Relaxed point defects in CaGeO3 (R-3)

Each is one defect in a periodic cell, named by the atoms that it adds and removes. Nearby atoms may have rearranged, and its site needn't be the most stable one. Unless it was free, the lattice is the bulk crystal's, which may come from another functional.

One interstitial Cl atom (Ca16ClGe16O48, charge -1), loosely relaxed in r2SCAN:
81
Lattice="-5.1463 -8.9137 0 -10.2926 0 0 -5.1463 -2.9712 -10.0952" pbc="T T T"
Ca -12.805 -4.433 -9.678
Ca -15.379 -8.912 -9.523
Ca -10.464 -8.768 -9.506
Ca -7.778 -4.552 -9.535
O -12.577 -9.114 -8.851
O -9.124 -7.026 -8.908
O -11.82 -6.244 -8.857
O -9.902 -4.479 -8.804
O -14.494 -10.758 -8.672
O -14.42 -7.092 -8.66
O -16.785 -6.172 -8.7
O -6.775 -2.772 -8.657
O -9.348 -10.506 -8.553
O -17.412 -8.944 -8.621
O -14.771 -4.437 -8.596
O -12.033 -2.647 -8.614
Ge -12.817 -7.525 -7.825
Ge -7.621 -7.347 -7.767
Ge -10.253 -6 -7.681
Ge -10.412 -3.035 -7.705
Ge -5.173 -2.966 -7.659
Ge -12.973 -10.499 -7.536
Ge -15.309 -5.929 -7.451
Ge -18.049 -10.33 -7.425
O -11.051 -7.714 -7.213
O -8.53 -5.99 -6.823
O -13.422 -8.914 -6.565
O -10.971 -4.516 -6.629
O -16.466 -10.722 -6.451
O -8.227 -8.738 -6.497
O -16.405 -7.147 -6.506
O -13.626 -6.28 -6.51
O -8.878 -2.808 -6.507
O -6.296 -1.939 -6.455
O -5.557 -4.45 -6.417
O -3.705 -2.568 -6.38
Ca -10.267 -9.176 -5.673
Ca -15.458 -8.908 -5.549
Ca -12.913 -4.399 -5.493
Ca -7.64 -4.404 -5.526
Cl -10.351 -6.704 -4.985
Ca -7.76 -7.423 -4.585
Ca -10.266 -2.917 -4.562
Ca -12.904 -7.479 -4.546
Ca -5.15 -2.943 -4.481
O -9.252 -1.083 -3.68
O -6.654 -9.164 -3.619
O -11.678 -9.101 -3.621
O -14.949 -7.403 -3.626
O -6.826 -5.6 -3.594
O -4.138 -4.665 -3.562
O -12.287 -3.052 -3.602
O -7.203 -2.958 -3.623
O -4.11 -1.143 -3.577
O -12.025 -5.734 -3.369
O -9.327 -4.599 -3.449
O -9.133 -7.427 -2.822
Ge -7.683 -1.387 -2.661
Ge -5.222 -5.904 -2.609
Ge -2.516 -1.516 -2.609
Ge -15.435 -8.861 -2.428
Ge -10.294 -5.918 -2.433
Ge -7.78 -4.361 -2.365
Ge -10.208 -8.899 -2.298
Ge -12.902 -4.494 -2.325
O -13.8 -9.071 -1.503
O -8.28 -2.775 -1.468
O -11.265 -1.255 -1.471
O -6.193 -1.23 -1.464
O -5.758 -7.361 -1.448
O -3.771 -5.635 -1.36
O -6.186 -4.689 -1.445
O -3.048 -2.948 -1.432
O -10.922 -7.408 -1.315
O -11.349 -4.787 -1.27
O -3.56 -0.521 -1.273
O -8.839 -5.427 -1.215
Ca -7.865 -7.441 -0.697
Ca -5.092 -2.942 -0.594
Ca -10.261 -3.017 -0.484
Ca -12.957 -7.301 -0.4

One interstitial Cl atom (Ca16ClGe16O48, charge +1), loosely relaxed in r2SCAN:
81
Lattice="-5.1463 -8.9137 0 -10.2926 0 0 -5.1463 -2.9712 -10.0952" pbc="T T T"
Ca -7.733 -4.498 -9.671
Ca -10.209 -9.003 -9.603
Ca -12.927 -4.26 -9.596
Ca -15.586 -8.998 -9.508
O -16.97 -11.427 -8.752
O -17.677 -8.932 -8.768
O -9.859 -4.415 -8.805
O -9.236 -10.827 -8.733
O -9.449 -7.079 -8.722
O -6.704 -6.24 -8.675
O -12.009 -6.121 -8.722
O -14.325 -10.593 -8.631
O -12.224 -8.974 -8.609
O -14.901 -4.644 -8.624
O -6.747 -2.744 -8.642
O -14.557 -7.317 -8.526
Ge -7.828 -7.436 -7.76
Ge -12.893 -7.469 -7.669
Ge -10.475 -5.807 -7.664
Ge -5.14 -3.085 -7.682
Ge -10.295 -2.896 -7.72
Ge -18.071 -10.394 -7.515
Ge -12.804 -10.455 -7.448
Ge -15.528 -6.023 -7.419
O -8.755 -5.893 -6.791
O -16.43 -10.549 -6.579
O -8.459 -8.86 -6.609
O -11.418 -7.034 -6.555
O -10.953 -4.301 -6.609
O -11.218 -10.811 -6.464
O -6.388 -7.224 -6.466
O -5.696 -4.477 -6.451
O -13.849 -2.817 -6.537
O -8.808 -2.714 -6.473
O -13.201 -8.927 -6.398
O -13.978 -6.4 -6.392
Ca -15.29 -8.861 -5.717
Ca -10.47 -8.899 -5.618
Ca -12.876 -4.622 -5.562
Ca -7.657 -4.321 -5.373
Cl -9.291 -6.462 -5.146
Ca -4.938 -2.929 -4.56
Ca -10.442 -2.773 -4.573
Ca -13.007 -7.441 -4.443
Ca -7.313 -7.681 -4.263
O -9.231 -9.941 -3.663
O -16.757 -9.58 -3.731
O -15.13 -7.523 -3.712
O -12.491 -3.15 -3.668
O -9.115 -1.145 -3.674
O -11.677 -9.003 -3.576
O -4.176 -4.837 -3.635
O -11.882 -5.722 -3.528
O -6.89 -5.623 -3.517
O -6.962 -2.97 -3.497
O -9.482 -7.205 -3.374
O -9.348 -4.359 -3.35
Ge -5.264 -6.003 -2.621
Ge -2.554 -1.587 -2.64
Ge -7.587 -1.412 -2.63
Ge -10.312 -5.757 -2.462
Ge -15.407 -9.046 -2.441
Ge -10.177 -8.855 -2.373
Ge -12.988 -4.523 -2.423
Ge -7.73 -4.357 -2.307
O -8.532 -9.161 -1.485
O -13.805 -9.125 -1.49
O -5.828 -7.529 -1.535
O -14.016 -5.807 -1.481
O -3.288 -2.95 -1.51
O -11.274 -1.442 -1.474
O -10.702 -7.345 -1.375
O -6.122 -1.107 -1.419
O -6.18 -4.876 -1.338
O -11.461 -4.762 -1.327
O -8.101 -2.784 -1.347
O -8.878 -5.433 -1.219
Ca -12.787 -7.397 -0.564
Ca -5.326 -2.985 -0.531
Ca -7.781 -7.283 -0.449
Ca -10.158 -3.134 -0.437

One interstitial Cl atom (Ca16ClGe16O48, charge +3), loosely relaxed in r2SCAN:
81
Lattice="-5.1463 -8.9137 0 -10.2926 0 0 -5.1463 -2.9712 -10.0952" pbc="T T T"
Ca -7.748 -4.489 -9.661
Ca -10.198 -9.031 -9.554
Ca -12.739 -4.381 -9.56
Ca -15.597 -9.04 -9.519
O -16.957 -11.405 -8.757
O -9.369 -7.078 -8.761
O -9.878 -4.377 -8.836
O -9.208 -10.792 -8.686
O -17.655 -8.915 -8.749
O -6.586 -6.205 -8.728
O -14.273 -10.585 -8.647
O -12.202 -9.012 -8.623
O -14.521 -7.322 -8.63
O -14.748 -4.632 -8.597
O -6.687 -2.793 -8.62
O -11.842 -6.266 -8.453
Ge -12.962 -7.551 -7.753
Ge -7.734 -7.369 -7.784
Ge -10.174 -5.774 -7.67
Ge -5.057 -3.092 -7.662
Ge -10.281 -2.84 -7.729
Ge -12.751 -10.501 -7.459
Ge -18.044 -10.338 -7.498
Ge -15.435 -6.02 -7.457
O -8.488 -5.922 -6.849
O -16.386 -10.497 -6.59
O -8.426 -8.774 -6.578
O -10.909 -4.31 -6.598
O -16.526 -7.257 -6.543
O -13.82 -2.715 -6.474
O -8.805 -2.682 -6.473
O -13.017 -8.882 -6.387
O -13.837 -6.478 -6.434
O -5.517 -4.511 -6.415
O -6.079 -1.972 -6.431
O -10.901 -6.811 -6.101
Ca -15.204 -8.824 -5.679
Ca -10.43 -9.011 -5.596
Ca -12.997 -4.583 -5.541
Ca -7.567 -4.344 -5.521
Cl -10.182 -5.764 -4.987
Ca -7.599 -7.653 -4.633
Ca -10.478 -2.676 -4.598
Ca -5.012 -2.88 -4.498
Ca -12.949 -7.572 -4.365
O -9.792 -6.966 -3.919
O -9.208 -9.863 -3.673
O -16.81 -9.392 -3.742
O -15.037 -7.472 -3.66
O -9.139 -1.107 -3.699
O -11.659 -9.207 -3.55
O -6.996 -5.739 -3.569
O -4.289 -4.74 -3.556
O -12.478 -3.133 -3.644
O -7.094 -3.077 -3.549
O -9.527 -4.454 -3.435
O -12.136 -5.796 -3.326
Ge -2.511 -1.518 -2.662
Ge -5.318 -6.014 -2.616
Ge -7.667 -1.531 -2.619
Ge -15.396 -8.984 -2.45
Ge -10.496 -5.786 -2.383
Ge -13.077 -4.464 -2.354
Ge -7.803 -4.46 -2.38
Ge -10.245 -9.092 -2.271
O -13.766 -9.204 -1.482
O -8.568 -9.141 -1.471
O -10.752 -7.462 -1.542
O -5.714 -7.52 -1.456
O -3.273 -2.854 -1.5
O -11.274 -1.385 -1.524
O -8.953 -5.59 -1.357
O -3.831 -5.647 -1.362
O -6.33 -4.968 -1.355
O -8.214 -2.907 -1.397
O -6.135 -1.358 -1.385
O -11.509 -4.765 -1.231
Ca -12.885 -7.367 -0.586
Ca -7.707 -7.289 -0.482
Ca -5.25 -3.215 -0.548
Ca -10.222 -3.05 -0.433

One interstitial Cl atom (Ca16ClGe16O48, charge +5), loosely relaxed in r2SCAN:
81
Lattice="-5.1463 -8.9137 0 -10.2926 0 0 -5.1463 -2.9712 -10.0952" pbc="T T T"
Ca -12.762 -4.399 -9.677
Ca -15.432 -9.063 -9.622
Ca -7.892 -4.203 -9.637
Ca -10.372 -9.089 -9.481
O -11.751 -11.463 -8.858
O -16.88 -11.42 -8.842
O -14.243 -10.831 -8.839
O -12.426 -8.925 -8.686
O -9.878 -4.616 -8.749
O -17.53 -8.725 -8.638
O -14.677 -7.22 -8.594
O -9.486 -7.213 -8.635
O -12.002 -6.208 -8.617
O -6.807 -5.89 -8.65
O -14.785 -4.541 -8.618
O -19.35 -10.771 -8.436
Ge -7.825 -7.147 -7.817
Ge -10.198 -3.027 -7.789
Ge -5.22 -3.032 -7.815
Ge -17.729 -10.26 -7.694
Ge -13.027 -7.47 -7.657
Ge -12.827 -10.422 -7.547
Ge -15.494 -5.917 -7.455
Ge -10.501 -5.938 -7.489
O -16.178 -10.543 -6.677
O -8.6 -2.919 -6.692
O -11.134 -10.668 -6.624
O -10.899 -4.318 -6.562
O -13.402 -9.004 -6.476
O -6.477 -6.991 -6.489
O -8.945 -6.427 -6.46
O -5.603 -4.315 -6.492
O -11.588 -7.032 -6.377
O -14.094 -6.471 -6.37
O -8.178 -9.299 -6.249
O -13.513 -2.817 -5.93
Ca -10.35 -8.748 -5.731
Ca -15.438 -8.599 -5.607
Ca -7.686 -4.718 -5.645
Ca -12.778 -4.933 -5.451
Cl -12.873 -1.784 -5.051
Ca -9.927 -2.905 -4.71
Ca -5.406 -2.948 -4.563
Ca -7.865 -7.429 -4.47
Ca -12.85 -7.785 -4.412
O -3.72 -1.35 -4.094
O -12.152 -2.88 -3.817
O -14.361 -9.924 -3.702
O -11.558 -9.518 -3.714
O -9.37 -4.839 -3.7
O -7.438 -3.12 -3.736
O -6.609 -9.089 -3.562
O -9.926 -7.568 -3.608
O -14.858 -7.342 -3.574
O -6.803 -5.683 -3.623
O -12.105 -5.802 -3.473
O -4.161 -4.546 -3.501
Ge -7.72 -1.593 -2.655
Ge -10.416 -5.959 -2.649
Ge -5.232 -5.877 -2.6
Ge -7.875 -4.51 -2.459
Ge -2.32 -1.409 -2.452
Ge -15.29 -8.826 -2.429
Ge -10.441 -8.877 -2.318
Ge -12.973 -4.531 -2.321
O -8.713 -9.178 -1.683
O -13.665 -9.157 -1.528
O -8.933 -5.719 -1.471
O -8.366 -2.936 -1.5
O -3.018 -2.84 -1.547
O -6.131 -1.396 -1.479
O -10.983 -7.41 -1.418
O -5.56 -7.386 -1.382
O -11.356 -4.752 -1.446
O -6.333 -4.844 -1.416
O -11.185 -1.153 -1.375
O -3.81 -5.49 -1.26
Ca -13.016 -7.302 -0.554
Ca -7.662 -7.305 -0.638
Ca -5.107 -3.198 -0.527
Ca -10.331 -3.024 -0.404

One interstitial Cl atom (Ca16ClGe16O48, atomic moments summing to 0.9 μB), loosely relaxed in r2SCAN:
81
Lattice="-5.1463 -8.9137 0 -10.2926 0 0 -5.1463 -2.9712 -10.0952" pbc="T T T"
Ca -10.366 -8.773 -9.597
Ca -7.767 -4.598 -9.59
Ca -12.821 -4.469 -9.632
Ca -15.45 -8.833 -9.523
O -9.141 -6.993 -8.897
O -11.762 -6.265 -8.846
O -9.87 -4.412 -8.794
O -12.416 -9.086 -8.749
O -17.489 -8.965 -8.664
O -14.365 -7.083 -8.678
O -16.777 -6.221 -8.722
O -14.509 -10.64 -8.626
O -9.39 -10.538 -8.563
O -14.808 -4.447 -8.613
O -6.841 -2.793 -8.643
O -12.045 -2.666 -8.605
Ge -12.788 -7.494 -7.791
Ge -7.63 -7.362 -7.773
Ge -10.211 -5.929 -7.688
Ge -10.415 -2.982 -7.69
Ge -5.22 -2.992 -7.665
Ge -12.972 -10.466 -7.496
Ge -15.313 -5.956 -7.459
Ge -18.091 -10.334 -7.441
O -11.058 -7.519 -6.996
O -8.501 -5.982 -6.807
O -10.928 -4.52 -6.6
O -13.371 -8.873 -6.52
O -8.261 -8.736 -6.521
O -16.373 -7.228 -6.544
O -13.629 -6.243 -6.532
O -8.925 -2.734 -6.473
O -16.528 -10.739 -6.441
O -5.57 -4.487 -6.43
O -3.76 -2.551 -6.383
O -6.337 -2.007 -6.422
Ca -10.268 -9.272 -5.678
Ca -12.917 -4.342 -5.563
Ca -15.408 -8.99 -5.545
Ca -7.645 -4.333 -5.547
Cl -10.238 -6.831 -4.961
Ca -12.903 -7.396 -4.556
Ca -7.641 -7.419 -4.638
Ca -10.31 -2.974 -4.545
Ca -5.132 -3.03 -4.449
O -6.685 -9.186 -3.628
O -11.752 -9.054 -3.58
O -14.953 -7.472 -3.637
O -6.782 -5.585 -3.627
O -4.074 -4.77 -3.627
O -12.346 -3.041 -3.624
O -7.175 -2.945 -3.602
O -9.305 -1.165 -3.632
O -4.188 -1.15 -3.58
O -9.286 -4.612 -3.453
O -11.912 -5.689 -3.406
O -9.255 -7.386 -2.998
Ge -5.187 -5.947 -2.639
Ge -2.579 -1.506 -2.631
Ge -7.715 -1.403 -2.64
Ge -15.475 -8.902 -2.424
Ge -10.276 -5.85 -2.388
Ge -12.892 -4.488 -2.362
Ge -7.732 -4.385 -2.374
Ge -10.266 -8.878 -2.311
O -13.874 -9.15 -1.454
O -5.772 -7.371 -1.467
O -6.118 -4.704 -1.478
O -3.144 -2.951 -1.48
O -11.349 -1.26 -1.459
O -13.99 -5.701 -1.411
O -8.219 -2.83 -1.433
O -6.238 -1.16 -1.421
O -10.874 -7.35 -1.296
O -11.321 -4.693 -1.293
O -3.581 -0.439 -1.325
O -8.783 -5.49 -1.224
Ca -5.158 -2.902 -0.598
Ca -7.826 -7.457 -0.549
Ca -10.221 -2.93 -0.481
Ca -12.937 -7.398 -0.423

One interstitial Cl atom (Ca16ClGe16O48, charge +2, atomic moments summing to 0.9 μB), loosely relaxed in r2SCAN:
81
Lattice="-5.1463 -8.9137 0 -10.2926 0 0 -5.1463 -2.9712 -10.0952" pbc="T T T"
Ca -7.755 -4.472 -9.669
Ca -10.186 -8.974 -9.576
Ca -12.886 -4.282 -9.611
Ca -15.596 -9.027 -9.517
O -16.978 -11.399 -8.765
O -17.693 -8.91 -8.757
O -9.892 -4.405 -8.819
O -9.245 -10.798 -8.699
O -9.422 -7.039 -8.658
O -12.008 -6.159 -8.719
O -6.695 -6.205 -8.667
O -14.306 -10.599 -8.649
O -12.2 -8.987 -8.591
O -14.855 -4.64 -8.615
O -6.732 -2.762 -8.619
O -14.559 -7.342 -8.53
Ge -7.793 -7.412 -7.754
Ge -12.891 -7.493 -7.662
Ge -10.503 -5.769 -7.661
Ge -5.12 -3.087 -7.666
Ge -10.304 -2.876 -7.737
Ge -18.07 -10.374 -7.504
Ge -12.797 -10.472 -7.445
Ge -15.498 -6.024 -7.426
O -8.774 -5.785 -6.754
O -16.423 -10.504 -6.602
O -8.454 -8.794 -6.577
O -11.007 -4.266 -6.632
O -6.385 -7.197 -6.467
O -11.393 -7.011 -6.533
O -13.836 -2.776 -6.516
O -8.83 -2.716 -6.482
O -13.169 -8.942 -6.386
O -13.961 -6.441 -6.39
O -5.615 -4.491 -6.433
O -6.092 -1.944 -6.417
Ca -15.27 -8.832 -5.721
Ca -10.495 -8.917 -5.609
Ca -12.913 -4.636 -5.565
Ca -7.546 -4.215 -5.4
Cl -9.295 -6.317 -5.16
Ca -10.478 -2.747 -4.614
Ca -4.889 -2.921 -4.527
Ca -13.003 -7.464 -4.421
Ca -7.364 -7.705 -4.305
O -9.224 -9.931 -3.659
O -16.761 -9.575 -3.731
O -15.127 -7.535 -3.708
O -12.507 -3.148 -3.674
O -9.122 -1.164 -3.683
O -11.684 -9.048 -3.57
O -4.187 -4.848 -3.62
O -9.554 -7.227 -3.458
O -11.907 -5.72 -3.534
O -6.895 -5.65 -3.523
O -6.948 -3 -3.49
O -9.357 -4.421 -3.423
Ge -5.263 -6.028 -2.614
Ge -2.547 -1.581 -2.636
Ge -7.602 -1.443 -2.636
Ge -10.358 -5.819 -2.469
Ge -15.406 -9.051 -2.443
Ge -10.194 -8.897 -2.364
Ge -12.996 -4.515 -2.422
Ge -7.702 -4.394 -2.318
O -13.8 -9.157 -1.494
O -8.541 -9.146 -1.486
O -5.789 -7.537 -1.509
O -14.017 -5.781 -1.46
O -3.278 -2.941 -1.502
O -11.283 -1.436 -1.474
O -10.738 -7.377 -1.398
O -8.163 -2.829 -1.392
O -6.129 -1.161 -1.417
O -8.891 -5.477 -1.295
O -6.187 -4.902 -1.326
O -11.447 -4.759 -1.345
Ca -12.828 -7.409 -0.562
Ca -5.3 -3.017 -0.531
Ca -7.741 -7.277 -0.447
Ca -10.187 -3.115 -0.412

One interstitial Cl atom (Ca16ClGe16O48, charge +4, atomic moments summing to 0.9 μB), loosely relaxed in r2SCAN:
81
Lattice="-5.1463 -8.9137 0 -10.2926 0 0 -5.1463 -2.9712 -10.0952" pbc="T T T"
Ca -7.758 -4.47 -9.708
Ca -10.151 -8.993 -9.583
Ca -15.616 -9.045 -9.538
Ca -12.789 -4.366 -9.543
O -16.968 -11.397 -8.769
O -17.692 -8.912 -8.765
O -9.877 -4.343 -8.849
O -9.238 -10.793 -8.676
O -9.363 -7.021 -8.705
O -6.664 -6.16 -8.653
O -14.294 -10.566 -8.643
O -12.18 -9.011 -8.629
O -14.557 -7.319 -8.634
O -14.781 -4.639 -8.578
O -6.711 -2.798 -8.612
O -11.873 -6.258 -8.453
Ge -12.989 -7.571 -7.776
Ge -7.741 -7.4 -7.756
Ge -10.242 -5.711 -7.709
Ge -10.303 -2.821 -7.722
Ge -5.092 -3.1 -7.648
Ge -12.774 -10.506 -7.466
Ge -18.067 -10.337 -7.504
Ge -15.454 -6.026 -7.426
O -8.568 -5.86 -6.739
O -16.427 -10.507 -6.587
O -8.45 -8.745 -6.578
O -10.94 -4.322 -6.61
O -16.532 -7.294 -6.544
O -13.863 -2.679 -6.464
O -8.845 -2.662 -6.468
O -13.007 -8.883 -6.4
O -13.842 -6.496 -6.445
O -5.503 -4.529 -6.378
O -6.14 -2.036 -6.394
O -10.93 -6.851 -6.068
Ca -15.183 -8.891 -5.683
Ca -10.444 -9.088 -5.6
Ca -13.029 -4.571 -5.601
Ca -7.527 -4.225 -5.462
Cl -10.102 -5.969 -5.039
Ca -7.483 -7.669 -4.612
Ca -10.499 -2.741 -4.59
Ca -12.968 -7.52 -4.358
Ca -4.943 -2.91 -4.446
O -9.679 -7.05 -4.023
O -9.23 -9.85 -3.665
O -16.811 -9.443 -3.735
O -15.064 -7.528 -3.685
O -12.53 -3.116 -3.667
O -9.154 -1.171 -3.674
O -6.962 -5.733 -3.552
O -4.233 -4.824 -3.605
O -11.688 -9.164 -3.539
O -11.975 -5.705 -3.471
O -9.422 -4.478 -3.461
O -7.013 -3.053 -3.483
Ge -2.541 -1.522 -2.657
Ge -5.288 -6.052 -2.629
Ge -7.668 -1.519 -2.596
Ge -15.414 -9.023 -2.446
Ge -10.431 -5.683 -2.375
Ge -13.066 -4.459 -2.396
Ge -7.744 -4.452 -2.353
Ge -10.253 -9.046 -2.283
O -10.741 -7.379 -1.616
O -13.81 -9.239 -1.457
O -8.582 -9.122 -1.477
O -5.713 -7.536 -1.466
O -3.33 -2.878 -1.528
O -11.311 -1.407 -1.51
O -14.032 -5.734 -1.437
O -6.249 -4.969 -1.354
O -8.915 -5.549 -1.317
O -11.504 -4.707 -1.273
O -8.155 -2.914 -1.347
O -6.16 -1.249 -1.346
Ca -12.866 -7.44 -0.587
Ca -7.693 -7.285 -0.471
Ca -5.301 -3.137 -0.55
Ca -10.203 -3.023 -0.41
